Relaxed point defects in Zn2GaLiO4 (I-4)

Each is one defect in a periodic cell, named by the atoms that it adds and removes. Nearby atoms may have rearranged, and its site needn't be the most stable one. Unless it was free, the lattice is the bulk crystal's, which may come from another functional.

Ga in place of one O atom (Ga11Li10O39Zn20, charge +3), loosely relaxed in r2SCAN:
80
Lattice="-8.9408 4.4704 0 -4.4704 -8.9408 0 4.4704 0 8.9721" pbc="T T T"
Ga -11.142 -2.201 0.04
O -1.221 -1.093 1.02
O -3.325 1.201 1.03
O -5.607 -5.639 1.07
O -7.776 -3.289 1.072
O -3.287 -3.269 1.065
O -10.102 -1.113 1.106
O -5.643 -1.139 1.051
O -7.762 1.273 1.105
O -10.251 -5.56 1.172
Ga -11.341 -4.165 2.062
Li -6.671 -4.415 2.223
Li -2.251 -4.424 2.237
Zn -8.882 -2.166 2.214
Zn -4.464 -2.199 2.217
Zn -0.228 -2.23 2.187
Li -6.7 -0.127 2.227
Li -2.275 0.039 2.208
Zn -4.493 -6.638 2.256
Zn -4.308 2.258 2.264
Li -6.744 2.179 2.363
O -10.085 -3.418 3.299
O -1.057 1.083 3.342
O -7.804 3.496 3.254
O -7.84 -5.466 3.391
O -3.397 -5.507 3.37
O -5.536 -3.363 3.374
O -1.096 -3.365 3.428
O -7.884 -1.024 3.405
O -3.423 -0.997 3.374
O -5.588 1.186 3.392
Zn -6.683 -6.676 4.482
Zn -2.252 -6.618 4.51
Ga -8.931 -4.432 4.464
Ga -4.475 -4.421 4.46
Ga -0.012 -4.437 4.495
Zn -6.685 -2.196 4.457
Zn -2.297 -2.185 4.486
Ga -4.492 0.049 4.465
Ga -0.014 0.034 4.46
Zn -6.662 2.227 4.766
O -3.405 -7.838 5.506
O -5.534 -5.501 5.543
O -7.904 -3.328 5.519
O -1.053 -1.048 5.518
O -3.411 1.12 5.531
O -1.068 -5.517 5.567
O -3.426 -3.367 5.567
O 1.041 -3.393 5.619
O -5.55 -1.017 5.551
O -5.52 3.492 5.588
Zn -6.697 -4.383 6.645
Li -4.472 -6.666 6.684
Li 0.011 -6.657 6.712
Zn -2.251 -4.436 6.715
Li -4.482 -2.189 6.721
Li -0.046 -2.209 6.727
Zn -2.251 0.012 6.678
Zn 2.198 0.088 6.721
Li -4.455 2.269 6.705
Zn -6.708 -0.026 6.774
O 1.144 -1.121 7.832
O -1.172 1.217 7.839
O -1.151 -7.705 7.868
O -3.332 -5.623 7.878
O -5.668 -3.301 7.924
O -1.175 -3.288 7.88
O -3.309 -1.118 7.886
O -5.626 1.21 7.872
O -3.306 3.398 7.851
O -7.783 -1.201 7.951
Zn 4.359 -0.035 8.826
Ga -2.267 2.264 8.842
Ga -2.238 -6.659 8.949
Zn -4.432 -4.431 8.93
Ga -2.238 -2.212 8.946
Ga 2.183 -2.207 8.905
Zn -0.028 0.02 8.929
Zn -0.001 -4.42 8.965
Zn -4.469 0.041 8.956

Ga in place of one O atom (Ga11Li10O39Zn20, charge +5), loosely relaxed in r2SCAN:
80
Lattice="-8.9408 4.4704 0 -4.4704 -8.9408 0 4.4704 0 8.9721" pbc="T T T"
O -3.185 1.028 0.887
O -5.695 -5.635 0.983
O -1.172 -1.201 1.035
O -7.806 -3.254 1.075
O -3.35 -3.286 1.069
O -10.129 -1.087 1.098
O -5.668 -1.1 1.054
O -7.748 1.21 1.101
O -10.201 -5.522 1.209
Ga -11.188 -4.383 2.24
Li -6.773 -4.412 2.185
Li -2.295 -4.4 2.23
Zn -0.064 -2.292 2.206
Zn -4.521 -2.191 2.21
Zn -8.849 -2.087 2.187
Li -2.207 -0.098 2.179
Li -6.692 0.045 2.246
Zn -4.109 1.851 2.217
Zn -4.786 -6.437 2.393
O -8.008 -5.544 3.341
O -3.445 -5.51 3.347
O -10.086 -3.37 3.291
O -5.595 -3.398 3.345
O 1.105 -0.915 3.27
O -1.153 1.085 3.33
O -1.108 -3.362 3.395
O -7.878 -0.998 3.417
O -3.45 -1.005 3.363
O -5.536 1.173 3.435
Li -5.472 2.997 3.362
Zn -6.659 -2.16 4.428
Zn -2.293 -2.188 4.447
Zn -2.346 -6.596 4.536
Ga -0.099 -4.478 4.466
Ga -4.507 -4.393 4.461
Ga -8.844 -4.336 4.522
Ga -4.475 0.009 4.515
Ga -0.103 0.071 4.474
Zn -2.297 2.272 4.519
Zn -6.82 2.086 4.777
O -5.584 3.459 5.382
O -3.462 -7.836 5.502
O -5.573 -5.504 5.509
O -3.431 -3.362 5.532
O -1.092 -1.044 5.522
O -1.123 -5.549 5.56
O 0.901 -3.439 5.644
O -7.835 -3.303 5.57
O -5.562 -1.032 5.589
O -3.42 1.105 5.572
Zn 2.155 0.019 6.627
Li -4.519 -6.669 6.684
Li -0.004 -6.643 6.683
Zn -6.677 -4.443 6.7
Zn -2.277 -4.418 6.703
Li -4.417 -2.195 6.669
Li -0.113 -2.214 6.732
Zn -6.742 0.036 6.709
Zn -2.25 0.022 6.724
Li -4.467 2.237 6.686
O -1.147 -7.759 7.739
O -3.358 -5.636 7.838
O 1.169 -1.188 7.785
O 1.097 -5.608 7.883
O -1.233 -3.267 7.874
O -3.355 -1.127 7.875
O -5.655 1.195 7.851
O -1.171 1.23 7.875
O -3.277 3.374 7.906
O -5.671 -3.335 7.969
Ga -6.468 -1.916 8.705
Zn 4.192 -0.197 8.674
Ga -2.226 -6.707 8.817
Zn -0.04 -0.06 8.838
Ga 2.16 -2.256 8.934
Zn -4.421 0.115 8.929
Zn -4.378 -4.456 8.958
Zn -0.067 -4.385 8.953
Ga -2.261 -2.178 8.955
Ga -2.246 2.236 8.955

Ga in place of one O atom (Ga11Li10O39Zn20, charge -1), loosely relaxed in r2SCAN:
80
Lattice="-8.9408 4.4704 0 -4.4704 -8.9408 0 4.4704 0 8.9721" pbc="T T T"
O -1.367 -1.308 1.041
O -9.981 -1.005 1.032
O -5.683 -5.672 1.134
O -10.031 -5.626 1.069
O -3.406 -3.388 1.063
O -7.746 -3.29 1.085
O -5.641 -1.157 1.082
O -3.289 1.12 1.062
O -7.705 1.231 1.057
Ga -3.382 -8.07 1.334
Li -2.232 -4.445 2.206
Zn -4.497 -2.266 2.234
Zn -8.966 -2.199 2.191
Li -6.708 0.028 2.216
Li -2.233 -0.023 2.218
Zn -4.374 2.195 2.237
Zn -8.942 2.313 2.154
Li -6.735 -4.451 2.266
Zn -4.587 -6.554 2.556
Li -10.731 -4.93 2.673
O -7.897 -5.515 3.444
O -9.944 -3.396 3.428
O -5.595 -3.373 3.431
O -1.048 -3.368 3.352
O -3.416 -1.087 3.365
O -7.875 -1.039 3.374
O -5.527 1.088 3.388
O -3.399 -5.312 3.507
O 1.096 -1.132 3.457
O -1.305 1.091 3.553
Zn -2.286 -6.684 4.38
Ga -0.039 -4.47 4.444
Zn -2.191 -2.203 4.437
Ga -4.458 -0.013 4.448
Ga -0.017 0.051 4.392
Zn -6.752 -2.192 4.485
Ga -8.903 -4.432 4.57
Ga -4.495 -4.323 4.591
Zn -6.723 2.152 4.556
Zn -2.307 2.315 4.662
O -3.429 -7.836 5.51
O -1.081 -5.56 5.529
O -5.531 -1.064 5.531
O -1.028 -1.056 5.528
O -5.526 -5.462 5.626
O -7.857 -3.359 5.625
O 1.022 -3.443 5.576
O -3.348 -3.291 5.607
O -3.459 1.03 5.595
O -5.559 3.403 5.554
Li -4.437 -6.675 6.71
Zn -2.226 -4.478 6.7
Li -0.049 -2.264 6.686
Li -4.375 -2.115 6.697
Zn -6.718 -0.047 6.703
Zn -2.162 0.036 6.688
Zn 2.134 -0.014 6.673
Li -4.525 2.166 6.656
Li -0.013 -6.709 6.75
Zn -6.677 -4.377 6.837
O -3.261 3.127 7.652
O -1.206 -7.841 7.829
O -5.442 -3.211 7.777
O 1.09 -1.216 7.823
O -5.672 1.171 7.825
O -3.256 -5.658 7.89
O -1.167 -3.326 7.89
O -7.765 -1.178 7.857
O -3.227 -1.11 7.869
O -1.1 1.194 7.87
Zn -4.577 4.163 8.771
Zn -4.422 -4.43 8.921
Ga 2.096 -2.348 8.908
Zn -4.391 0.105 8.904
Ga -2.194 2.288 8.923
Ga -2.203 -6.762 8.965
Zn -0.045 -4.576 8.957
Ga -6.579 -2.201 8.962
Ga -2.223 -2.228 8.954
Zn -0.005 -0.021 8.95

Ga in place of one O atom (Ga11Li10O39Zn20, charge +2, atomic moments summing to 0.7 μB), loosely relaxed in r2SCAN:
80
Lattice="-8.9408 4.4704 0 -4.4704 -8.9408 0 4.4704 0 8.9721" pbc="T T T"
Ga -11.278 -2.189 0.012
O -3.276 -3.253 1.049
O -5.643 -1.137 1.046
O -1.185 -1.074 1.008
O -3.314 1.2 1.029
O -5.592 -5.641 1.082
O -7.778 -3.285 1.083
O -10.137 -1.134 1.07
O -7.765 1.251 1.109
O -10.253 -5.575 1.196
Zn -4.382 -6.736 2.148
Li -6.659 -4.42 2.222
Li -2.268 -4.444 2.217
Ga -11.393 -4.233 2.165
Zn -8.922 -2.164 2.2
Zn -4.451 -2.192 2.206
Zn -0.235 -2.237 2.194
Li -6.707 -0.139 2.227
Li -2.249 0.046 2.199
Zn -4.302 2.26 2.264
Li -6.745 2.145 2.372
O -3.415 -5.525 3.349
O -10.069 -3.428 3.321
O -1.028 1.084 3.333
O -7.825 -5.467 3.391
O -1.125 -3.39 3.416
O -5.531 -3.35 3.365
O 1.118 -1.101 3.365
O -7.899 -1.033 3.4
O -3.404 -0.993 3.363
O -5.574 1.171 3.389
Ga -4.478 -4.436 4.436
Zn -6.648 -6.677 4.456
Zn -2.273 -6.632 4.497
Ga -8.912 -4.433 4.473
Ga -0.026 -4.441 4.493
Zn -6.683 -2.187 4.456
Zn -2.299 -2.195 4.486
Ga -0.019 0.019 4.473
Ga -4.469 0.055 4.458
Zn -6.668 2.236 4.763
O -3.413 -7.847 5.527
O -5.533 -5.495 5.548
O -7.888 -3.323 5.526
O -1.075 -1.051 5.535
O -5.529 -1.013 5.536
O -3.395 1.137 5.523
O -1.097 -5.519 5.557
O -3.442 -3.374 5.557
O 1.025 -3.39 5.608
O -5.498 3.486 5.598
Li -4.475 -6.662 6.694
Li 0 -6.644 6.695
Zn -6.685 -4.373 6.668
Zn -2.268 -4.435 6.716
Li -4.494 -2.187 6.725
Li -0.048 -2.211 6.731
Zn -6.683 0.013 6.739
Zn -2.26 0.022 6.686
Zn 2.222 0.085 6.729
Li -4.436 2.289 6.71
O 1.147 -1.12 7.832
O -1.18 1.224 7.849
O -1.148 -7.695 7.871
O -3.347 -5.608 7.898
O -5.68 -3.27 7.942
O -1.191 -3.281 7.877
O -7.802 -1.115 7.852
O -3.318 -1.118 7.883
O -5.601 1.23 7.862
O -3.306 3.415 7.872
Zn -0.023 -8.867 8.903
Ga -2.25 -2.21 8.948
Ga 2.214 -2.188 8.901
Zn -0.023 0.026 8.927
Ga -2.278 2.27 8.859
Ga -2.229 -6.643 8.953
Zn -4.466 -4.414 8.952
Zn 0 -4.416 8.955
Zn -4.492 0.027 8.961

Ga in place of one O atom (Ga11Li10O39Zn20, charge +4, atomic moments summing to 0.7 μB), loosely relaxed in r2SCAN:
80
Lattice="-8.9408 4.4704 0 -4.4704 -8.9408 0 4.4704 0 8.9721" pbc="T T T"
O -5.632 -5.623 1.044
O -5.642 -1.143 1.05
O -1.236 -1.109 1.015
O -3.321 1.194 1.026
O -7.789 -3.278 1.07
O -3.301 -3.288 1.068
O -10.094 -1.102 1.113
O -7.755 1.272 1.107
O -10.234 -5.57 1.183
Li -6.695 -4.393 2.221
Li -2.266 -4.422 2.245
Ga -11.225 -4.279 2.191
Zn -4.472 -2.207 2.218
Zn -0.239 -2.239 2.174
Zn -8.854 -2.147 2.224
Li -6.681 -0.143 2.233
Li -2.281 0.023 2.199
Zn -4.279 2.224 2.29
Zn -4.647 -6.519 2.372
Li -6.751 2.122 2.38
O -10.051 -3.397 3.331
O -1.081 1.061 3.346
O -7.802 3.478 3.266
O -7.834 -5.469 3.4
O -3.398 -5.504 3.381
O -5.545 -3.368 3.377
O -1.1 -3.369 3.415
O -7.872 -1.013 3.416
O -3.423 -1.009 3.369
O -5.574 1.179 3.407
Zn -6.697 -6.687 4.512
Zn -2.256 -6.602 4.536
Ga -8.898 -4.437 4.496
Ga -4.477 -4.404 4.475
Ga -0.016 -4.427 4.489
Zn -6.681 -2.192 4.464
Zn -2.292 -2.189 4.478
Ga -4.48 0.03 4.469
Ga -0.03 0.024 4.467
Zn -6.637 2.227 4.778
O -3.412 -7.841 5.491
O -5.529 -5.509 5.54
O -7.887 -3.322 5.54
O -1.062 -1.053 5.522
O -3.415 1.107 5.544
O -1.063 -5.505 5.567
O -3.419 -3.362 5.567
O 1.03 -3.365 5.601
O -5.545 -1.022 5.563
O -5.508 3.496 5.604
Zn -6.694 -4.408 6.641
Li -4.474 -6.674 6.681
Li 0.003 -6.651 6.699
Zn -2.251 -4.434 6.715
Li -4.442 -2.185 6.691
Li -0.058 -2.203 6.725
Zn -6.705 0.03 6.721
Zn -2.248 0.004 6.687
Zn 2.171 0.081 6.708
Li -4.448 2.248 6.702
O -1.165 -7.696 7.841
O 1.138 -1.126 7.829
O -1.17 1.213 7.841
O -3.341 -5.625 7.865
O -5.662 -3.322 7.926
O -1.187 -3.277 7.871
O -7.797 -1.151 7.901
O -3.327 -1.118 7.89
O -5.631 1.21 7.877
O -3.297 3.391 7.854
Zn 4.258 -0.124 8.713
Ga -6.536 -2.031 8.832
Ga -2.257 2.258 8.846
Ga -2.253 -6.666 8.933
Zn -4.41 -4.444 8.94
Ga -2.241 -2.205 8.943
Ga 2.155 -2.225 8.908
Zn -0.029 0.015 8.93
Zn -0.027 -4.404 8.957
Zn -4.438 0.081 8.953

Ga in place of one Li atom (Ga11Li9O40Zn20, charge +2), loosely relaxed in r2SCAN:
80
Lattice="-8.9408 4.4704 0 -4.4704 -8.9408 0 4.4704 0 8.9721" pbc="T T T"
Ga -6.668 -6.733 0.021
Zn -4.446 -4.465 0.001
Zn -8.968 -4.415 0.047
Ga -6.705 -2.234 0.017
Ga -2.231 -2.246 0.013
Zn -8.963 -0.001 0.003
Zn -0.003 -0.004 0
Ga -6.744 2.259 0.024
Zn -4.444 -0.054 0.057
O -10.096 -5.643 1.058
O -5.652 -5.623 1.068
O -12.242 -3.314 1.07
O -7.764 -3.319 1.088
O -3.304 -3.302 1.098
O -10.116 -1.169 1.086
O -5.648 -1.154 1.095
O -1.165 -1.158 1.083
O -7.759 1.154 1.074
O -3.309 1.174 1.067
Zn -4.464 -6.702 2.217
Li -11.178 -4.474 2.229
Li -6.699 -4.466 2.242
Li -2.231 -4.471 2.24
Zn -8.939 -2.225 2.241
Zn -0.009 -2.248 2.242
Li -2.235 -0.005 2.243
Zn -4.478 2.234 2.25
Zn -4.472 -2.232 2.255
Li -6.71 -0.001 2.256
O -3.411 -5.551 3.415
O -7.859 -5.529 3.392
O -10.024 -3.419 3.387
O -5.552 -3.418 3.417
O -1.078 -3.405 3.409
O -7.874 -1.064 3.401
O -3.396 -1.058 3.409
O 1.079 -1.057 3.402
O -5.54 1.066 3.399
O -1.061 1.084 3.41
Zn -2.183 -6.683 4.427
Ga -0.027 -0.038 4.45
Zn -2.288 2.207 4.432
Ga -8.942 -4.471 4.468
Ga -4.44 -4.433 4.459
Zn -6.707 -2.213 4.486
Zn -2.237 -2.232 4.477
Ga -8.934 0.004 4.483
Ga -4.483 -0.002 4.486
Zn -6.715 2.213 4.483
O -7.874 -3.404 5.548
O -5.541 3.399 5.546
O -3.464 -7.822 5.629
O -5.474 -5.595 5.631
O -1.071 -5.55 5.566
O -3.409 -3.401 5.588
O 1.055 -3.396 5.576
O -5.531 -1.072 5.578
O -1.056 -1.068 5.583
O -3.4 1.075 5.57
Ga -4.47 -6.713 6.725
Zn -2.171 -4.417 6.7
Li -8.93 -2.23 6.716
Li -4.476 -2.224 6.738
Li 0.008 -2.245 6.74
Zn -2.297 -0.061 6.7
Zn -6.709 0.005 6.73
Li -4.483 2.224 6.718
Zn -6.763 -4.413 6.751
Zn 2.289 -0.069 6.755
O -3.356 -5.705 7.817
O -1.113 1.224 7.823
O -1.168 -7.768 7.866
O -5.633 -3.306 7.882
O -1.168 -3.303 7.907
O -7.782 -1.175 7.88
O -3.304 -1.167 7.909
O 1.161 -1.168 7.894
O -5.636 1.177 7.888
O -3.305 3.29 7.867
Ga -6.711 -2.225 8.967

Ga in place of one Li atom (Ga11Li9O40Zn20, charge +1, atomic moments summing to 0.6 μB), relaxed in r2SCAN:
80
Lattice="-8.9408 4.4704 0 -4.4704 -8.9408 0 4.4704 0 8.9721" pbc="T T T"
Ga -6.671 -6.73 0.024
Zn -4.453 -4.465 0.001
Zn -8.97 -4.419 0.044
Ga -11.184 -2.224 0.001
Ga -6.705 -2.236 0.011
Ga -2.229 -2.248 0.01
Zn -8.957 -0.003 0
Zn -4.441 -0.05 0.049
Zn -0.003 -0.003 0.007
Ga -6.742 2.258 0.025
O -10.106 -5.636 1.07
O -5.65 -5.62 1.077
O -12.242 -3.311 1.079
O -7.762 -3.316 1.089
O -3.3 -3.306 1.096
O -10.116 -1.164 1.088
O -5.648 -1.156 1.092
O -1.17 -1.16 1.087
O -7.762 1.151 1.078
O -3.305 1.169 1.076
Zn -4.467 -6.701 2.228
Li -11.18 -4.467 2.236
Li -6.703 -4.467 2.242
Li -2.23 -4.468 2.237
Zn -8.937 -2.225 2.241
Zn -4.473 -2.235 2.249
Zn -0.006 -2.246 2.241
Li -6.709 -0.002 2.249
Li -2.239 -0.01 2.242
Zn -4.479 2.235 2.247
O -7.86 -5.529 3.392
O -3.403 -5.543 3.409
O -10.021 -3.416 3.388
O -5.553 -3.416 3.41
O -1.077 -3.408 3.404
O -7.868 -1.061 3.398
O -3.399 -1.061 3.403
O 1.081 -1.059 3.396
O -5.545 1.061 3.395
O -1.067 1.074 3.404
Zn -2.184 -6.679 4.435
Zn -2.285 2.205 4.437
Ga -8.942 -4.471 4.471
Ga -4.443 -4.436 4.461
Zn -6.709 -2.22 4.486
Zn -2.237 -2.233 4.474
Ga -8.93 0.007 4.48
Ga -4.485 -0.006 4.482
Ga -0.023 -0.035 4.452
Zn -6.71 2.219 4.481
O -3.449 -7.83 5.616
O -5.488 -5.586 5.62
O -1.061 -5.544 5.568
O -7.879 -3.4 5.555
O -3.411 -3.392 5.583
O 1.06 -3.393 5.574
O -5.534 -1.076 5.575
O -1.056 -1.076 5.577
O -3.409 1.07 5.569
O -5.535 3.394 5.552
Ga -4.47 -6.713 6.726
Zn -2.18 -4.419 6.7
Li -8.933 -2.227 6.72
Li -4.482 -2.227 6.734
Li 0.01 -2.243 6.735
Zn -2.288 -0.056 6.699
Zn -6.709 0.003 6.728
Li -4.481 2.221 6.72
Zn -6.761 -4.421 6.754
Zn 2.286 -0.059 6.754
O -3.349 -5.688 7.832
O -1.123 1.212 7.836
O -1.161 -7.766 7.873
O -5.636 -3.298 7.884
O -1.161 -3.298 7.901
O -7.784 -1.173 7.882
O -3.308 -1.174 7.901
O 1.164 -1.177 7.891
O -5.633 1.173 7.886
O -3.315 3.289 7.872

Ga in place of one Zn atom (Ga11Li10O40Zn19, charge +1), loosely relaxed in r2SCAN:
80
Lattice="-8.9408 4.4704 0 -4.4704 -8.9408 0 4.4704 0 8.9721" pbc="T T T"
Zn -8.938 -4.472 0.01
Ga -6.705 -2.231 0.002
Zn -4.469 0.001 0.001
Ga -6.703 2.226 0.003
O -3.357 -7.717 1.134
O -5.571 -5.703 1.138
O -10.118 -5.63 1.083
O -7.756 -3.317 1.084
O -3.298 -3.311 1.089
O -10.115 -1.17 1.087
O -5.637 -1.161 1.082
O -1.171 -1.163 1.089
O -7.771 1.156 1.083
O -3.287 1.163 1.092
Ga -4.465 -6.711 2.237
Li -11.161 -4.49 2.245
Li -6.714 -4.458 2.249
Li -2.219 -4.462 2.232
Zn -8.925 -2.236 2.239
Zn -4.467 -2.221 2.242
Li -6.701 -0.003 2.242
Li -2.244 -0.018 2.237
Zn -8.944 2.219 2.243
Zn -4.483 2.229 2.241
O -3.461 -5.6 3.338
O -0.999 1.125 3.342
O -7.861 -5.539 3.387
O -10.014 -3.411 3.386
O -5.537 -3.414 3.39
O -1.083 -3.417 3.4
O -7.865 -1.066 3.399
O -3.39 -1.056 3.402
O 1.069 -1.06 3.391
O -5.543 1.061 3.404
Zn -2.207 -6.723 4.493
Ga -8.938 -4.475 4.472
Ga -4.487 -4.468 4.485
Zn -6.704 -2.232 4.482
Zn -2.236 -2.234 4.479
Ga -8.935 0.001 4.478
Ga -4.474 -0.004 4.487
Ga 0.023 -0.006 4.492
Zn -6.706 2.232 4.484
Zn -2.254 2.248 4.498
O -3.399 -3.423 5.549
O -1.068 -1.053 5.55
O -3.4 -7.857 5.564
O -5.527 -5.555 5.565
O -1.072 -5.544 5.553
O -7.872 -3.405 5.557
O 1.059 -3.396 5.569
O -5.531 -1.08 5.573
O -3.391 1.07 5.557
O -5.531 3.399 5.561
Li -4.46 -6.703 6.741
Zn -6.712 -4.475 6.721
Zn -2.227 -4.471 6.727
Li -8.935 -2.239 6.712
Li -4.467 -2.249 6.727
Li -0.001 -2.23 6.726
Zn -6.705 0.004 6.721
Zn -2.236 0.002 6.737
Zn 2.241 -0.008 6.725
Li -4.468 2.228 6.725
O -1.151 -7.769 7.889
O -3.282 -5.636 7.909
O -5.65 -3.314 7.903
O -1.163 -3.307 7.895
O -7.787 -1.176 7.887
O -3.308 -1.179 7.883
O 1.167 -1.168 7.889
O -5.635 1.167 7.888
O -1.156 1.174 7.887
O -3.303 3.302 7.896
Zn -4.486 4.44 8.95
Ga -2.236 -6.726 8.967
Zn 0.018 -4.447 8.951
Ga -6.696 -2.218 8.958
Ga 2.236 -2.238 8.971
Zn -4.468 -0.002 8.968

Zn in place of one Li atom (Ga20Li19O80Zn41, charge +1), relaxed in r2SCAN:
160
Lattice="8.9408 4.4704 -8.9721 4.4704 -8.9408 -8.9721 -4.4704 8.9408 -8.9721" pbc="T T T"
O 7.877 5.542 -23.508
Ga 8.931 4.439 -22.457
Zn 6.668 6.691 -22.472
Zn 6.704 2.222 -22.434
O 5.535 1.073 -21.344
O 10.007 1.07 -21.347
O 7.881 3.398 -21.342
O 5.54 5.544 -21.345
Zn 6.707 0 -20.188
Li 4.464 2.228 -20.184
Li 8.944 2.226 -20.186
Zn 6.666 4.427 -20.201
Li 4.463 6.702 -20.189
Zn 6.664 8.981 -20.176
O 10.108 -1.168 -19.027
O 3.305 1.167 -19.027
O 7.777 1.173 -19.029
O 5.623 3.296 -19.017
O 3.307 5.639 -19.029
O 7.77 5.632 -19.025
O 5.635 7.765 -19.035
Ga 6.712 -2.225 -17.942
Ga 11.181 -2.231 -17.945
Zn 4.467 -0.004 -17.949
Zn 8.946 0.004 -17.949
Ga 2.232 2.231 -17.945
Ga 6.701 2.225 -17.942
Zn 8.955 4.431 -17.903
Zn 4.449 4.465 -17.938
Ga 6.676 6.715 -17.919
Zn 4.459 8.941 -17.944
O 10.121 -3.302 -16.854
O 3.305 -1.172 -16.862
O 7.773 -1.154 -16.861
O 1.171 1.156 -16.859
O 5.639 1.154 -16.861
O 10.108 1.171 -16.861
O 3.292 3.302 -16.854
O 7.758 3.306 -16.855
O 1.167 5.636 -16.859
O 5.634 5.626 -16.857
O 3.299 7.775 -16.863
O 5.647 10.092 -16.867
O 3.306 12.244 -16.859
Li 11.183 -4.471 -15.706
Zn 4.475 -2.233 -15.695
Zn 8.939 -2.23 -15.709
Li 2.24 -0.009 -15.711
Li 6.706 0 -15.702
Zn 0.001 2.235 -15.72
Zn 4.472 2.23 -15.708
Zn 8.936 2.232 -15.694
Li 2.23 4.47 -15.705
Li 6.697 4.466 -15.693
Zn 4.455 6.704 -15.693
Li 2.236 8.94 -15.702
Li 6.706 8.934 -15.699
Zn 4.471 11.159 -15.711
O 3.404 -3.415 -14.551
O 10.025 -5.53 -14.538
O 7.878 -3.402 -14.542
O 1.08 -1.073 -14.547
O 5.552 -1.068 -14.542
O 10.013 -1.052 -14.548
O 3.4 1.05 -14.547
O 7.86 1.066 -14.542
O 1.066 3.398 -14.535
O 5.534 3.401 -14.542
O 3.388 5.529 -14.538
O 7.862 5.535 -14.545
O 1.071 7.877 -14.541
O 5.54 7.871 -14.545
O 3.401 10.003 -14.541
Ga 4.475 -4.475 -13.459
Ga 8.939 -4.474 -13.46
Zn 2.241 -2.257 -13.466
Zn 6.71 -2.24 -13.455
Ga 4.481 -0.006 -13.462
Ga 8.932 0.004 -13.461
Zn 2.274 2.248 -13.499
Zn 6.702 2.238 -13.454
Ga 0.012 4.501 -13.484
Ga 4.474 4.473 -13.46
Ga 8.937 4.474 -13.459
Zn 2.237 6.717 -13.46
Zn 6.704 6.707 -13.455
Ga -0.001 8.943 -13.457
Ga 4.473 8.938 -13.457
O 3.408 -5.544 -12.377
O 7.881 -5.544 -12.374
O 5.539 -3.402 -12.377
O 3.41 -1.084 -12.387
O 7.88 -1.072 -12.374
O 1.074 1.062 -12.379
O 5.532 1.07 -12.374
O 10.003 1.083 -12.387
O -1.071 3.406 -12.379
O 3.402 3.396 -12.372
O 7.874 3.401 -12.377
O 1.061 5.541 -12.368
O 5.532 5.543 -12.373
O -1.065 7.869 -12.375
O 3.408 7.867 -12.372
Li 4.471 -6.706 -11.216
Zn 2.24 -4.473 -11.218
Zn 6.704 -4.475 -11.215
Li 4.478 -2.243 -11.219
Zn 2.279 -0.043 -11.203
Zn 6.706 -0.001 -11.216
Zn 0.001 2.234 -11.216
Li 4.479 2.237 -11.216
Li 8.935 2.242 -11.219
Zn 2.277 4.512 -11.227
Zn 6.709 4.474 -11.215
Li -0.001 6.714 -11.214
Li 4.479 6.712 -11.212
Zn -2.238 8.943 -11.218
O 5.633 -5.643 -10.056
O 3.308 -3.296 -10.058
O 1.162 -1.167 -10.058
O 5.633 -1.172 -10.059
O 3.307 1.173 -10.062
O 7.78 1.171 -10.059
O 1.173 3.307 -10.053
O 5.635 3.3 -10.057
O -1.161 5.637 -10.059
O 7.779 5.642 -10.055
O -3.307 7.766 -10.059
O 1.166 7.767 -10.058
O 3.319 5.644 -10.045
Zn 4.473 -4.469 -8.978
Ga 2.24 -2.239 -8.97
Ga 6.704 -2.238 -8.974
Zn 4.484 -0.002 -8.97
Ga 6.709 2.237 -8.974
Zn 4.493 4.475 -8.966
Zn 8.94 4.468 -8.977
Ga -2.238 6.709 -8.972
Ga 2.267 2.224 -8.946
Zn -0.013 4.509 -8.932
O 3.301 -5.626 -7.887
O 3.296 -1.152 -7.893
O 1.164 1.17 -7.896
O 5.643 1.165 -7.891
O -1.162 3.299 -7.897
O 3.308 3.314 -7.885
O 1.184 5.635 -7.884
Li 2.233 -4.462 -6.738
Zn 4.471 -2.22 -6.738
Li 2.237 0.006 -6.726
Zn 0 2.234 -6.712
Zn 4.487 2.235 -6.721
Li 2.244 4.474 -6.721
O 3.393 -3.399 -5.574
O 1.067 -1.056 -5.578
O 3.403 1.069 -5.573
O 1.08 3.405 -5.573
Zn 2.231 -2.215 -4.494
Zn 2.237 2.233 -4.483
O 1.063 1.073 -3.405
